Relaxed structures: LiSeSbS

Shear strain was applied to LiSeSbS between [001] and [010]. The strain is the decrease of the right angle between them, in hundredths of a radian. Indices refer to the conventional cell of the ordered crystal (Pm). On the tetragonal axes of the simpler crystal in which S and Sb aren't told apart, [001] is of the type <001> and [010] is of the type <100>. Only the atoms relaxed in the strained cells.

LiSeSbS (Pm), relaxed in r2SCAN (VASP):
{"group": "Pm", "cell": {"a": 4.094, "b": 4.006, "c": 5.708, "beta": 93.17}, "sites": [["Li", "1a", 0.0388, 0, 0.9954], ["S", "1b", 0.4478, 0.5, 0.0231], ["Sb", "1b", 0.5034, 0.5, 0.4392], ["Se", "1a", 0.9523, 0, 0.51]]}

LiSeSbS (Pm), +1.5% shear strain between [001] and [010], relaxed in PBEsol (our DFT code):
4
Lattice="-0.0425 -0.0003 -3.9774 0.0297 3.9712 0.0001 5.5812 0.042 0.012" pbc="T T T"
Se 2.821 0.044 -3.888
Li 5.561 3.982 -3.941
Sb 2.46 1.979 -1.951
S 0.074 2.02 -1.9

LiSeSbS (Pm), +3% shear strain between [001] and [010], relaxed in PBEsol (our DFT code):
4
Lattice="-0.0425 -0.0005 -3.9774 0.0593 3.9712 0.0001 5.5812 0.084 0.012" pbc="T T T"
Se 2.822 0.078 -3.907
Li 5.59 3.995 -3.92
Sb 2.475 1.979 -1.944
S 0.089 2.054 -1.908

LiSeSbS (Pm), +3% shear strain between [001] and [010], relaxed in r2SCAN (VASP):
4
Lattice="-0.1302 -0.0005 -4.0887 0.0607 4.0025 0.0014 5.7082 0.0847 0.1341" pbc="T T T"
Se 2.788 0.058 -3.87
Sb 2.464 2.038 -2.039
S 0.097 2.084 -1.896
Li 5.751 3.99 0.13

LiSeSbS (Pm), +4.5% shear strain between [001] and [010], relaxed in PBEsol (our DFT code):
4
Lattice="-0.0425 -0.0008 -3.9774 0.089 3.9712 0.0002 5.5812 0.1261 0.012" pbc="T T T"
Se 2.824 0.1 -3.913
Li 5.618 4.024 -3.914
Sb 2.489 1.985 -1.941
S 0.104 2.079 -1.912

LiSeSbS (Pm), +4.5% shear strain between [001] and [010], relaxed in r2SCAN (VASP):
4
Lattice="-0.1302 -0.0008 -4.0887 0.091 4.0025 0.0021 5.7082 0.127 0.1341" pbc="T T T"
Se 2.877 4.051 -3.834
Sb 2.482 2.012 -2.002
S 0.116 2.054 -1.834
Li 5.686 0.136 -0.004
